Relaxed point defects in MgSi3LiAlAs6 (P21)

Each is one defect in a periodic cell, named by the atoms that it adds and removes. Nearby atoms may have rearranged, and its site needn't be the most stable one. Unless it was free, the lattice is the bulk crystal's, which may come from another functional.

One As vacancy (Al8As47Li8Mg8Si24, charge +3), loosely relaxed in r2SCAN:
95
Lattice="-11.4742 0 0.0005 -5.7371 10.8268 0.0003 -0.0082 0 -17.1908" pbc="T T T"
As -14.586 9.469 -17.166
As -11.493 1.366 -16.977
As -5.755 1.355 -16.932
Mg -10.024 5.417 -15.77
Mg -4.297 5.413 -15.799
Mg -7.185 8.087 -15.761
Si -7.21 2.689 -15.674
Si -1.446 2.681 -15.686
Mg -12.901 8.108 -15.737
Si -15.854 10.811 -15.689
Si -10.061 10.807 -15.698
As -8.654 1.32 -14.381
As -2.87 1.3 -14.367
As -11.594 4.029 -14.232
As -5.894 4.074 -14.232
As -11.321 9.507 -14.23
As -5.675 9.514 -14.23
As -14.402 6.745 -14.093
As -8.657 6.752 -14.045
Al -4.29 2.704 -12.902
Si -4.418 8.105 -12.862
Li -12.947 10.756 -12.939
Al -10.058 2.639 -12.829
Si -12.978 5.359 -12.848
Si -7.238 5.391 -12.774
Si -10.14 8.1 -12.831
Li -7.328 10.672 -12.737
As -11.536 6.682 -11.496
As -5.789 6.73 -11.465
As -14.516 9.499 -11.511
As -11.513 1.242 -11.351
As -5.828 1.329 -11.436
As -8.546 4.016 -11.384
As -2.772 4.02 -11.404
As -8.917 9.285 -11.136
Si -4.072 0.352 -10.342
Al -13.376 7.762 -10.337
Si -12.84 2.69 -10.027
Si -7.176 2.685 -9.99
Li -10.034 5.426 -10.019
Li -4.298 5.387 -10.032
Si -15.786 10.787 -10.004
Al -7.117 8.074 -9.869
As -8.513 1.191 -8.69
As -2.809 1.324 -8.689
As -11.48 4.028 -8.634
As -5.796 4.045 -8.632
As -5.599 9.46 -8.537
As -8.579 6.622 -8.441
As -14.346 6.681 -8.444
Li -12.755 10.507 -7.314
Al -9.977 2.598 -7.214
Al -4.302 2.672 -7.214
Si -12.884 5.271 -7.227
Li -7.185 10.728 -7.19
Si -7.119 5.285 -7.138
Si -4.316 8.045 -7.133
Si -9.763 7.718 -6.756
As -11.59 6.733 -5.858
As -5.697 1.208 -5.784
As -8.516 3.986 -5.785
As -2.784 4.021 -5.807
As -5.696 6.639 -5.816
As -14.415 9.417 -5.786
As -11.459 1.267 -5.745
As -8.647 9.415 -5.702
Si -7.141 2.61 -4.435
Si -12.877 2.67 -4.429
Li -9.975 5.401 -4.367
Si -15.743 10.797 -4.401
Li -4.247 5.334 -4.297
Al -7.091 8.016 -4.289
Si -10.016 10.796 -4.349
Al -12.964 8.106 -4.246
As -8.584 1.308 -3.128
As -2.843 1.345 -3.123
As -11.634 4.11 -3.056
As -5.895 4.022 -3.037
As -5.583 9.453 -2.958
As -11.353 9.455 -2.926
As -14.348 6.716 -2.776
As -8.586 6.718 -2.811
Mg -10.053 2.741 -1.505
Mg -4.325 2.713 -1.463
Si -7.131 5.338 -1.542
Si -12.861 5.376 -1.509
Si -15.759 8.103 -1.483
Si -10.005 8.097 -1.499
Mg -7.204 0.02 -1.386
Mg -1.438 0.014 -1.442
As -5.735 6.728 -0.27
As -11.448 6.749 -0.246
As -2.634 4.046 -0.001
As -8.381 4.054 -0.002
As -8.811 9.481 -0.02

One As vacancy (Al8As47Li8Mg8Si24, charge -3), loosely relaxed in r2SCAN:
95
Lattice="-11.4742 0 0.0005 -5.7371 10.8268 0.0003 -0.0082 0 -17.1908" pbc="T T T"
As -2.639 4.126 -17.151
As -11.733 1.15 -17.01
As -5.598 1.211 -16.758
Si -7.231 2.649 -15.793
Mg -10.039 5.541 -15.788
Mg -4.371 5.487 -15.783
Mg -12.807 8.231 -15.758
Si -9.417 10.584 -15.836
Mg -7.448 8.448 -15.743
Si -15.891 10.781 -15.705
Si -1.439 2.7 -15.649
As -8.692 1.321 -14.43
As -11.03 9.522 -14.378
As -2.785 1.354 -14.294
As -5.884 3.995 -14.273
As -11.519 4.066 -14.246
As -5.561 9.396 -14.224
As -14.314 6.763 -14.122
As -8.572 6.759 -14.079
Li -12.83 10.738 -13.064
Al -4.301 2.645 -12.878
Li -7.119 10.741 -12.875
Al -10.012 2.649 -12.845
Si -12.917 5.383 -12.84
Si -7.163 5.356 -12.844
Si -15.748 8.089 -12.8
Si -10.032 8.097 -12.822
As -11.488 6.713 -11.498
As -5.733 6.696 -11.493
As -5.756 1.254 -11.375
As -8.48 4.009 -11.41
As -2.764 4.025 -11.426
As -8.666 9.448 -11.402
As -14.362 9.467 -11.442
As -11.466 1.272 -11.346
Si -7.155 2.629 -10.007
Si -1.43 2.642 -10.017
Li -10.05 5.34 -10.031
Li -4.292 5.359 -10.026
Al -12.904 8.084 -9.993
Al -7.165 8.073 -9.999
Si -15.742 10.771 -10.032
Si -10.038 10.773 -10.025
As -8.589 1.251 -8.669
As -2.874 1.279 -8.689
As -11.581 4.023 -8.597
As -5.823 4.041 -8.62
As -5.619 9.448 -8.602
As -11.377 9.457 -8.576
As -14.349 6.685 -8.513
As -8.616 6.674 -8.519
Al -10.035 2.639 -7.196
Al -4.302 2.676 -7.196
Si -12.93 5.344 -7.164
Si -7.182 5.349 -7.183
Si -4.318 8.043 -7.186
Si -10.048 8.052 -7.185
Li -7.16 10.773 -7.18
Li -12.947 10.72 -7.123
As -5.727 6.668 -5.856
As -8.526 4.01 -5.791
As -11.491 6.68 -5.848
As -8.71 9.428 -5.796
As -11.466 1.295 -5.673
As -5.733 1.291 -5.73
As -2.808 4.019 -5.739
As -14.521 9.405 -5.724
Si -7.167 2.651 -4.38
Li -10.095 5.274 -4.377
Al -7.19 8.038 -4.354
Si -10.055 10.783 -4.386
Si -1.458 2.622 -4.319
Li -4.328 5.34 -4.27
Al -12.956 8.05 -4.333
Si -15.833 10.769 -4.297
As -8.581 1.273 -3.071
As -2.867 1.192 -3.02
As -11.659 4.043 -2.956
As -8.63 6.615 -2.958
As -11.359 9.401 -2.995
As -5.896 3.985 -2.928
As -14.369 6.718 -2.768
As -5.778 9.485 -2.843
Si -9.743 8.25 -1.583
Si -12.823 5.444 -1.467
Si -7.206 5.365 -1.545
Si -4.359 8.116 -1.484
Mg -10.158 2.583 -1.411
Mg -7.036 0.045 -1.35
Mg -4.324 2.608 -1.34
Mg -7.971 10.375 -0.942
As -11.35 6.924 -0.312
As -5.9 6.835 -0.204
As -8.502 4.086 -0.027
As -14.577 9.505 -0.031

One As vacancy (Al8As47Li8Mg8Si24, charge +1), relaxed in r2SCAN:
95
Lattice="-11.4742 0 0.0005 -5.7371 10.8268 0.0003 -0.0082 0 -17.1908" pbc="T T T"
As -2.608 4.174 -17.169
As -11.771 1.107 -17.008
As -5.708 1.383 -16.954
Mg -10.037 5.404 -15.802
Mg -4.347 5.469 -15.786
Mg -12.94 8.085 -15.823
Si -7.228 2.72 -15.698
Si -1.473 2.712 -15.704
Si -15.888 10.775 -15.73
Mg -7.086 8.059 -15.623
Si -4.485 0.27 -15.354
As -8.673 1.303 -14.454
As -11.207 9.366 -14.322
As -2.852 1.427 -14.249
As -11.561 4.006 -14.249
As -5.874 4.049 -14.237
As -5.56 9.489 -14.169
As -14.368 6.743 -14.092
As -8.666 6.726 -14.078
Li -12.914 10.757 -12.979
Al -10.028 2.625 -12.82
Si -12.93 5.375 -12.842
Si -7.208 5.391 -12.798
Si -4.299 8.091 -12.76
Li -7.167 10.776 -12.84
Al -4.354 2.735 -12.725
Si -10.023 8.088 -12.713
As -11.505 6.693 -11.486
As -5.766 6.711 -11.477
As -5.776 1.245 -11.353
As -8.508 4 -11.41
As -2.735 4.047 -11.378
As -14.383 9.458 -11.414
As -8.663 9.476 -11.384
As -11.48 1.261 -11.329
Si -7.172 2.628 -9.991
Si -1.411 2.643 -9.98
Li -10.048 5.339 -10.019
Li -4.314 5.37 -10.015
Al -12.915 8.07 -9.963
Al -7.172 8.084 -9.952
Si -15.757 10.771 -10.006
Si -10.049 10.782 -9.995
As -8.594 1.256 -8.668
As -2.863 1.274 -8.681
As -11.567 4.036 -8.586
As -5.822 4.025 -8.629
As -11.38 9.445 -8.575
As -5.619 9.453 -8.575
As -14.348 6.662 -8.505
As -8.618 6.669 -8.522
Al -10.029 2.66 -7.192
Al -4.291 2.672 -7.195
Si -12.921 5.343 -7.151
Si -7.172 5.343 -7.202
Si -10.044 8.043 -7.192
Si -4.298 8.038 -7.192
Li -7.164 10.773 -7.173
Li -12.926 10.734 -7.146
As -5.7 6.643 -5.882
As -8.518 4.032 -5.788
As -11.464 6.674 -5.848
As -8.704 9.419 -5.809
As -11.46 1.292 -5.694
As -5.722 1.283 -5.732
As -2.798 4.016 -5.731
As -14.47 9.402 -5.749
Si -7.16 2.652 -4.415
Li -10.067 5.304 -4.362
Al -7.173 8.003 -4.427
Al -12.895 8.06 -4.356
Si -15.783 10.782 -4.365
Si -10.025 10.793 -4.407
Si -1.412 2.641 -4.341
Li -4.293 5.368 -4.29
As -2.841 1.226 -3.06
As -8.579 1.286 -3.103
As -11.609 4.042 -2.952
As -5.895 4.013 -2.989
As -11.294 9.42 -2.968
As -5.681 9.413 -2.964
As -8.612 6.663 -2.918
As -14.301 6.72 -2.795
Si -7.188 5.345 -1.587
Mg -4.218 2.766 -1.487
Si -12.764 5.465 -1.496
Si -4.302 8.1 -1.548
Si -9.73 8.264 -1.535
Mg -10.169 2.525 -1.441
Mg -7.62 10.302 -1.356
Mg -12.862 10.793 -1.445
As -5.816 6.782 -0.29
As -11.287 6.892 -0.272
As -8.44 3.997 -0.053
As -14.596 9.485 -0.044

One As vacancy (Al8As47Li8Mg8Si24, charge -1), loosely relaxed in r2SCAN:
95
Lattice="-11.4742 0 0.0005 -5.7371 10.8268 0.0003 -0.0082 0 -17.1908" pbc="T T T"
As -2.638 4.153 -17.134
As -11.732 1.153 -17.009
As -5.552 1.197 -16.927
Mg -9.977 5.393 -15.831
Mg -4.374 5.549 -15.799
Mg -12.789 8.168 -15.762
Si -7.082 2.591 -15.714
Mg -7.468 8.464 -15.715
Si -9.645 10.692 -15.687
Si -15.873 10.788 -15.725
Si -1.457 2.704 -15.644
As -8.642 1.294 -14.443
As -2.845 1.422 -14.258
As -5.826 4.031 -14.253
As -11.149 9.511 -14.261
As -11.539 4.053 -14.248
As -5.584 9.478 -14.212
As -14.336 6.783 -14.115
As -8.639 6.759 -14.111
Li -12.883 10.744 -12.961
Al -10.008 2.646 -12.851
Si -7.187 5.394 -12.859
Al -4.298 2.704 -12.779
Si -12.929 5.396 -12.837
Si -10.056 8.089 -12.777
Si -4.314 8.102 -12.799
Li -7.16 10.797 -12.847
As -11.505 6.706 -11.482
As -5.759 6.706 -11.504
As -5.764 1.27 -11.359
As -8.492 4.023 -11.435
As -2.745 4.061 -11.384
As -8.671 9.45 -11.399
As -14.403 9.464 -11.426
As -11.471 1.285 -11.343
Si -7.162 2.646 -10.005
Si -1.418 2.654 -9.999
Li -10.052 5.337 -10.03
Li -4.315 5.38 -10.022
Al -12.926 8.077 -9.98
Al -7.182 8.075 -9.979
Si -15.767 10.778 -10.022
Si -10.046 10.777 -10.017
As -8.596 1.263 -8.684
As -2.865 1.276 -8.691
As -11.571 4.03 -8.585
As -5.827 4.042 -8.62
As -11.388 9.454 -8.579
As -5.636 9.455 -8.59
As -14.36 6.674 -8.5
As -8.625 6.666 -8.515
Al -10.035 2.644 -7.193
Al -4.3 2.667 -7.2
Si -12.933 5.337 -7.155
Si -7.181 5.347 -7.185
Si -10.061 8.043 -7.188
Si -4.32 8.048 -7.191
Li -7.175 10.77 -7.168
Li -12.949 10.735 -7.137
As -5.715 6.662 -5.868
As -8.521 4.006 -5.792
As -11.494 6.675 -5.844
As -8.715 9.409 -5.798
As -11.471 1.291 -5.675
As -5.732 1.286 -5.728
As -2.81 4.007 -5.732
As -14.511 9.406 -5.732
Si -7.159 2.654 -4.389
Li -10.107 5.249 -4.392
Al -7.184 8.006 -4.377
Si -10.049 10.776 -4.402
Si -1.442 2.623 -4.316
Li -4.294 5.373 -4.293
Al -12.95 8.047 -4.34
Si -15.824 10.771 -4.322
As -8.581 1.273 -3.087
As -2.866 1.198 -3.039
As -5.871 4.021 -2.976
As -8.624 6.566 -2.973
As -11.329 9.384 -2.997
As -11.649 4.036 -2.936
As -5.755 9.463 -2.876
As -14.352 6.72 -2.752
Si -7.175 5.351 -1.557
Si -9.718 8.204 -1.62
Si -12.806 5.447 -1.458
Si -4.354 8.12 -1.493
Mg -10.141 2.56 -1.422
Mg -4.259 2.717 -1.435
Mg -12.83 10.794 -1.416
Mg -7.833 10.337 -1.115
As -11.282 6.869 -0.3
As -5.942 6.897 -0.207
As -8.35 3.927 -0.022
As -14.574 9.474 -0.017

One As vacancy (Al8As47Li8Mg8Si24, charge +2, atomic moments summing to 0.4 μB), loosely relaxed in r2SCAN:
95
Lattice="-11.4742 0 0.0005 -5.7371 10.8268 0.0003 -0.0082 0 -17.1908" pbc="T T T"
As -8.388 4.064 -17.188
As -14.575 9.475 -17.188
As -11.494 1.368 -16.973
As -5.758 1.348 -16.929
Mg -10.028 5.421 -15.754
Mg -4.302 5.399 -15.775
Mg -7.196 8.074 -15.757
Si -7.208 2.688 -15.67
Si -1.454 2.687 -15.68
Mg -12.905 8.112 -15.727
Si -15.841 10.806 -15.698
Si -10.069 10.798 -15.681
As -8.655 1.317 -14.381
As -2.88 1.308 -14.368
As -5.65 9.489 -14.252
As -11.595 4.028 -14.221
As -5.877 4.04 -14.215
As -11.315 9.482 -14.214
As -14.392 6.734 -14.079
As -8.651 6.742 -14.034
Si -4.409 8.095 -12.853
Li -12.914 10.798 -12.916
Al -10.05 2.642 -12.815
Al -4.297 2.662 -12.84
Si -12.974 5.357 -12.818
Si -7.225 5.374 -12.778
Si -10.088 8.12 -12.782
Li -7.244 10.73 -12.813
As -11.516 6.692 -11.48
As -5.793 6.725 -11.465
As -14.511 9.512 -11.518
As -5.789 1.302 -11.375
As -8.541 4.016 -11.379
As -2.781 4.011 -11.385
As -11.503 1.252 -11.337
As -8.803 9.426 -11.269
Al -13.326 7.814 -10.318
Si -4.349 0.073 -9.996
Si -1.416 2.642 -10.007
Si -7.174 2.651 -10.008
Li -10.049 5.386 -10.008
Li -4.303 5.389 -10.023
Si -15.788 10.786 -9.997
Al -7.185 8.098 -9.937
As -8.513 1.182 -8.674
As -2.853 1.289 -8.668
As -11.517 4 -8.63
As -5.819 4.042 -8.634
As -5.625 9.447 -8.564
As -8.601 6.645 -8.471
As -14.334 6.699 -8.454
Li -12.606 10.444 -7.447
Al -9.98 2.601 -7.223
Al -4.295 2.672 -7.222
Si -12.891 5.277 -7.217
Si -7.137 5.31 -7.158
Si -4.321 8.063 -7.154
Li -7.171 10.756 -7.188
Si -9.81 7.783 -6.834
As -5.707 1.217 -5.793
As -8.52 4 -5.797
As -2.805 4.041 -5.793
As -11.562 6.694 -5.831
As -5.704 6.653 -5.834
As -14.394 9.448 -5.831
As -11.452 1.278 -5.742
As -8.651 9.429 -5.725
Si -7.144 2.619 -4.448
Si -12.887 2.679 -4.437
Si -15.727 10.807 -4.413
Si -10.019 10.803 -4.368
Li -9.953 5.373 -4.335
Li -4.272 5.353 -4.291
Al -7.101 8.025 -4.314
Al -12.963 8.107 -4.287
As -8.584 1.325 -3.128
As -2.846 1.346 -3.13
As -11.648 4.114 -3.052
As -5.9 4.02 -3.033
As -5.577 9.455 -2.977
As -11.353 9.453 -2.944
As -14.347 6.731 -2.793
As -8.58 6.73 -2.814
Mg -1.433 0.016 -1.45
Mg -4.325 2.708 -1.46
Mg -10.054 2.75 -1.499
Si -7.127 5.348 -1.54
Si -12.871 5.391 -1.514
Si -15.759 8.105 -1.492
Si -10.008 8.103 -1.503
Mg -7.192 0.025 -1.407
As -5.724 6.726 -0.263
As -11.448 6.752 -0.246
As -2.636 4.054 -0.004
As -8.813 9.487 -0.022

One As vacancy (Al8As47Li8Mg8Si24, charge -2, atomic moments summing to 0.3 μB), relaxed in r2SCAN:
95
Lattice="-11.4742 0 0.0005 -5.7371 10.8268 0.0003 -0.0082 0 -17.1908" pbc="T T T"
As -2.631 4.137 -17.143
As -11.733 1.151 -17.01
As -5.601 1.229 -16.861
Mg -10.007 5.463 -15.813
Mg -4.362 5.51 -15.791
Mg -12.797 8.194 -15.763
Si -9.569 10.693 -15.812
Si -7.165 2.631 -15.738
Mg -7.426 8.431 -15.739
Si -15.883 10.784 -15.714
Si -1.443 2.7 -15.648
As -8.666 1.302 -14.428
As -2.828 1.392 -14.287
As -5.847 4.013 -14.256
As -11.078 9.523 -14.341
As -11.53 4.06 -14.247
As -5.567 9.435 -14.21
As -14.321 6.772 -14.117
As -8.6 6.755 -14.097
Li -12.844 10.729 -13.015
Li -7.142 10.776 -12.869
Al -10.011 2.647 -12.846
Al -4.291 2.676 -12.819
Si -12.916 5.393 -12.836
Si -7.17 5.377 -12.847
Si -15.762 8.094 -12.795
Si -10.039 8.099 -12.812
As -11.488 6.718 -11.492
As -5.742 6.702 -11.493
As -5.756 1.26 -11.365
As -8.483 4.014 -11.421
As -2.745 4.045 -11.401
As -14.377 9.466 -11.431
As -8.667 9.451 -11.406
As -11.468 1.276 -11.345
Si -7.156 2.636 -10.004
Si -1.419 2.647 -10.005
Li -10.047 5.34 -10.032
Li -4.297 5.367 -10.021
Al -12.912 8.079 -9.983
Al -7.174 8.076 -9.99
Si -15.752 10.775 -10.026
Si -10.038 10.774 -10.02
As -8.59 1.257 -8.675
As -2.866 1.276 -8.689
As -11.572 4.028 -8.592
As -5.822 4.041 -8.619
As -11.38 9.454 -8.576
As -5.627 9.451 -8.598
As -14.352 6.678 -8.501
As -8.618 6.671 -8.516
Al -10.037 2.64 -7.194
Al -4.3 2.669 -7.196
Si -12.931 5.335 -7.156
Si -7.182 5.346 -7.183
Si -10.052 8.047 -7.184
Si -4.32 8.047 -7.187
Li -7.166 10.768 -7.173
Li -12.945 10.726 -7.129
As -5.724 6.669 -5.862
As -8.529 4.009 -5.792
As -11.492 6.676 -5.846
As -8.711 9.418 -5.794
As -11.472 1.292 -5.672
As -5.733 1.288 -5.728
As -2.811 4.009 -5.732
As -14.517 9.407 -5.728
Si -7.168 2.653 -4.388
Li -10.1 5.265 -4.379
Al -7.186 8.027 -4.357
Si -10.053 10.779 -4.392
Si -1.455 2.617 -4.312
Li -4.313 5.36 -4.286
Al -12.956 8.048 -4.341
Si -15.838 10.763 -4.306
As -8.591 1.276 -3.085
As -2.861 1.181 -3.02
As -5.885 4.005 -2.963
As -8.627 6.595 -2.958
As -11.354 9.392 -3.002
As -11.657 4.038 -2.948
As -14.362 6.721 -2.764
As -5.78 9.482 -2.844
Si -7.187 5.353 -1.555
Si -9.742 8.23 -1.602
Si -12.816 5.447 -1.466
Si -4.359 8.117 -1.491
Mg -7.08 0.002 -1.395
Mg -10.154 2.572 -1.416
Mg -4.289 2.676 -1.401
Mg -7.948 10.352 -0.957
As -11.318 6.892 -0.306
As -5.902 6.841 -0.212
As -8.425 4.004 -0.027
As -14.578 9.486 -0.022

One Li vacancy (Al8As48Li7Mg8Si24, charge -1), relaxed in r2SCAN:
95
Lattice="-11.4742 0 0.0005 -5.7371 10.8268 0.0003 -0.0082 0 -17.1908" pbc="T T T"
As -8.391 4.055 -17.173
As -2.664 4.053 -17.17
As -11.501 1.329 -16.934
As -5.769 1.324 -16.934
Si -7.196 2.682 -15.656
Si -1.458 2.685 -15.656
Mg -10.036 5.411 -15.736
Mg -4.301 5.414 -15.729
Mg -12.903 8.107 -15.714
Mg -7.165 8.107 -15.712
Si -15.813 10.792 -15.66
Si -10.085 10.773 -15.669
As -8.637 1.327 -14.351
As -2.898 1.302 -14.37
As -11.597 4.024 -14.195
As -5.865 4.022 -14.196
As -11.307 9.447 -14.191
As -5.562 9.456 -14.196
As -8.627 6.73 -14.053
As -14.355 6.722 -14.047
Li -12.918 10.768 -12.879
Li -7.177 10.768 -12.873
Al -4.3 2.635 -12.796
Al -10.018 2.685 -12.753
Si -12.907 5.4 -12.751
Si -7.235 5.354 -12.758
Si -4.315 8.08 -12.759
Si -10.081 8.053 -12.739
As -5.777 6.7 -11.465
As -2.754 3.996 -11.397
As -11.387 6.586 -11.368
As -14.403 9.44 -11.399
As -8.681 9.447 -11.412
As -11.494 1.26 -11.339
As -5.765 1.259 -11.336
As -8.596 4.119 -11.28
Si -12.875 2.656 -9.97
Si -7.193 2.661 -10.023
Li -4.308 5.341 -10.025
Al -12.875 8.042 -10.002
Al -7.229 8.043 -9.956
Si -15.772 10.771 -10.009
Si -10.037 10.773 -10.011
As -8.601 1.272 -8.676
As -2.86 1.27 -8.677
As -11.489 4.15 -8.737
As -5.853 4.034 -8.618
As -8.734 6.566 -8.624
As -11.375 9.449 -8.58
As -5.647 9.438 -8.591
As -14.345 6.675 -8.53
Al -10.052 2.725 -7.27
Al -4.296 2.68 -7.227
Si -12.882 5.344 -7.231
Si -7.217 5.389 -7.236
Si -10.027 8.016 -7.236
Si -4.316 8.038 -7.215
Li -12.916 10.759 -7.183
Li -7.174 10.757 -7.178
As -11.462 6.675 -5.873
As -5.742 6.669 -5.881
As -11.453 1.312 -5.757
As -8.535 4.055 -5.806
As -2.783 4.053 -5.81
As -14.455 9.41 -5.804
As -8.713 9.403 -5.809
As -5.719 1.291 -5.738
Si -7.163 2.683 -4.437
Si -1.423 2.677 -4.438
Al -12.919 8.042 -4.395
Al -7.183 8.047 -4.393
Si -15.76 10.801 -4.42
Si -10.016 10.785 -4.413
Li -10.044 5.359 -4.323
Li -4.304 5.362 -4.336
As -8.592 1.323 -3.138
As -2.851 1.318 -3.138
As -11.652 4.042 -2.99
As -5.904 4.041 -2.994
As -11.362 9.431 -2.985
As -5.627 9.441 -2.987
As -14.331 6.72 -2.818
As -8.587 6.713 -2.819
Mg -10.055 2.696 -1.461
Mg -4.319 2.686 -1.46
Si -12.883 5.365 -1.513
Si -7.133 5.365 -1.514
Si -15.756 8.104 -1.52
Si -10.02 8.09 -1.522
Mg -7.182 0.006 -1.446
Mg -1.445 0.006 -1.44
As -11.456 6.738 -0.246
As -5.714 6.746 -0.246
As -14.556 9.477 -0.011
As -8.824 9.466 -0.017

One Mg vacancy (Al8As48Li8Mg7Si24, charge -2), relaxed in r2SCAN:
95
Lattice="-11.4742 0 0.0005 -5.7371 10.8268 0.0003 -0.0082 0 -17.1908" pbc="T T T"
As -2.629 4.041 -17.182
As -14.525 9.422 -17.172
As -8.512 4.288 -16.97
As -11.49 1.335 -16.938
As -5.774 1.332 -16.937
Mg -4.295 5.39 -15.758
Mg -12.774 7.98 -15.765
Si -7.239 2.73 -15.723
Mg -7.279 7.976 -15.68
Si -15.809 10.77 -15.68
Si -10.089 10.764 -15.683
Si -12.888 2.72 -15.622
As -8.633 1.318 -14.378
As -2.892 1.301 -14.392
As -11.469 4.185 -14.38
As -5.873 4.01 -14.215
As -8.832 6.506 -14.185
As -11.306 9.445 -14.192
As -5.597 9.417 -14.243
As -14.344 6.71 -14.075
Al -10.073 2.723 -12.899
Si -12.883 5.329 -12.851
Si -7.249 5.418 -12.857
Li -12.92 10.774 -12.904
Li -7.171 10.767 -12.898
Al -4.295 2.639 -12.836
Si -10.008 8.026 -12.82
Si -4.321 8.076 -12.81
As -11.512 6.708 -11.487
As -5.777 6.704 -11.5
As -11.483 1.287 -11.375
As -8.493 4.007 -11.424
As -2.758 4.011 -11.418
As -8.678 9.444 -11.428
As -14.426 9.455 -11.429
As -5.752 1.254 -11.35
Si -7.169 2.639 -10.016
Si -1.431 2.634 -10.02
Li -10.047 5.347 -10.045
Li -4.31 5.358 -10.046
Al -12.92 8.085 -10.004
Al -7.176 8.091 -10.002
Si -15.781 10.79 -10.036
Si -10.029 10.769 -10.024
As -8.606 1.269 -8.684
As -2.863 1.269 -8.68
As -11.584 4.037 -8.618
As -5.837 4.036 -8.619
As -11.372 9.453 -8.587
As -5.639 9.464 -8.59
As -14.357 6.691 -8.52
As -8.612 6.677 -8.528
Al -10.036 2.676 -7.212
Al -4.301 2.671 -7.21
Si -12.924 5.363 -7.186
Si -7.176 5.363 -7.186
Si -10.051 8.04 -7.199
Si -4.312 8.063 -7.193
Li -12.917 10.76 -7.175
Li -7.181 10.759 -7.168
As -8.534 4.045 -5.781
As -2.805 4.043 -5.778
As -11.468 6.671 -5.847
As -5.722 6.682 -5.85
As -14.449 9.426 -5.77
As -8.717 9.408 -5.784
As -11.456 1.287 -5.72
As -5.73 1.292 -5.718
Si -12.892 2.677 -4.401
Si -7.164 2.676 -4.388
Si -15.757 10.809 -4.362
Si -10.03 10.784 -4.388
Li -10.035 5.361 -4.288
Li -4.307 5.357 -4.279
Al -12.922 8.049 -4.348
Al -7.183 8.043 -4.347
As -2.855 1.31 -3.119
As -8.621 1.366 -3.076
As -11.653 4.045 -2.971
As -5.93 4.048 -2.957
As -11.362 9.427 -2.96
As -5.619 9.436 -2.953
As -14.315 6.711 -2.789
As -8.583 6.723 -2.794
Si -12.821 5.408 -1.461
Si -10.069 8.03 -1.474
Si -15.745 8.085 -1.489
Mg -7.192 0.002 -1.425
Mg -1.447 0.001 -1.403
Mg -4.318 2.697 -1.44
Si -7.194 5.33 -1.446
Mg -10.016 2.84 -1.332
As -5.73 6.733 -0.245
As -11.254 6.526 -0.139
As -8.832 9.442 -0.02

One Mg vacancy (Al8As48Li8Mg7Si24, charge -1, atomic moments summing to 0.5 μB), relaxed in r2SCAN:
95
Lattice="-11.4742 0 0.0005 -5.7371 10.8268 0.0003 -0.0082 0 -17.1908" pbc="T T T"
As -2.617 4.045 -17.181
As -14.515 9.418 -17.17
As -8.514 4.283 -17.005
As -11.484 1.33 -16.931
As -5.789 1.363 -16.938
Mg -4.288 5.393 -15.762
Mg -12.781 7.964 -15.764
Si -7.239 2.744 -15.676
Mg -7.243 8.056 -15.725
Si -15.796 10.768 -15.679
Si -10.099 10.79 -15.68
Si -12.873 2.73 -15.627
As -8.632 1.318 -14.363
As -2.881 1.308 -14.39
As -11.466 4.185 -14.343
As -5.85 4.011 -14.204
As -8.739 6.53 -14.208
As -11.317 9.441 -14.209
As -5.583 9.433 -14.226
As -14.345 6.702 -14.07
Al -10.076 2.704 -12.874
Li -12.924 10.762 -12.895
Li -7.178 10.763 -12.894
Al -4.284 2.625 -12.823
Si -12.903 5.317 -12.833
Si -7.225 5.381 -12.833
Si -10.057 7.999 -12.838
Si -4.316 8.071 -12.803
As -11.521 6.688 -11.48
As -5.787 6.712 -11.496
As -8.687 9.411 -11.456
As -5.759 1.247 -11.357
As -11.491 1.274 -11.367
As -8.501 3.997 -11.414
As -2.767 4 -11.402
As -14.428 9.45 -11.423
Si -7.168 2.63 -10.01
Si -1.434 2.624 -10.011
Li -10.047 5.342 -10.033
Li -4.317 5.358 -10.043
Al -12.922 8.085 -9.995
Al -7.189 8.088 -9.993
Si -15.783 10.783 -10.029
Si -10.037 10.752 -10.043
As -2.867 1.245 -8.691
As -8.608 1.267 -8.682
As -11.589 4.032 -8.616
As -5.838 4.03 -8.62
As -11.371 9.45 -8.589
As -5.644 9.459 -8.586
As -14.362 6.69 -8.521
As -8.614 6.673 -8.522
Al -10.036 2.678 -7.212
Al -4.306 2.655 -7.219
Si -12.93 5.36 -7.188
Si -7.173 5.362 -7.184
Si -10.053 8.038 -7.198
Si -4.312 8.061 -7.19
Li -12.914 10.762 -7.175
Li -7.182 10.759 -7.166
As -11.473 6.67 -5.851
As -8.535 4.049 -5.781
As -2.814 4.034 -5.789
As -5.718 6.676 -5.846
As -14.448 9.43 -5.773
As -8.723 9.411 -5.788
As -11.454 1.287 -5.723
As -5.734 1.293 -5.709
Si -7.173 2.681 -4.387
Si -1.424 2.675 -4.416
Al -12.925 8.049 -4.357
Al -7.177 8.055 -4.363
Si -15.756 10.811 -4.365
Si -10.03 10.783 -4.385
Li -4.309 5.345 -4.266
Li -10.035 5.369 -4.297
As -2.855 1.315 -3.124
As -8.62 1.366 -3.07
As -11.656 4.052 -2.993
As -11.372 9.428 -2.961
As -5.617 9.439 -2.957
As -5.949 4.04 -2.925
As -14.309 6.711 -2.788
As -8.586 6.745 -2.81
Si -12.816 5.402 -1.47
Si -7.187 5.393 -1.456
Si -10.067 8.043 -1.483
Si -15.733 8.097 -1.501
Mg -7.189 0.006 -1.421
Mg -1.441 0.012 -1.415
Mg -4.302 2.7 -1.438
Mg -10.059 2.821 -1.359
As -5.713 6.758 -0.241
As -11.234 6.512 -0.145
As -8.851 9.478 -0.034
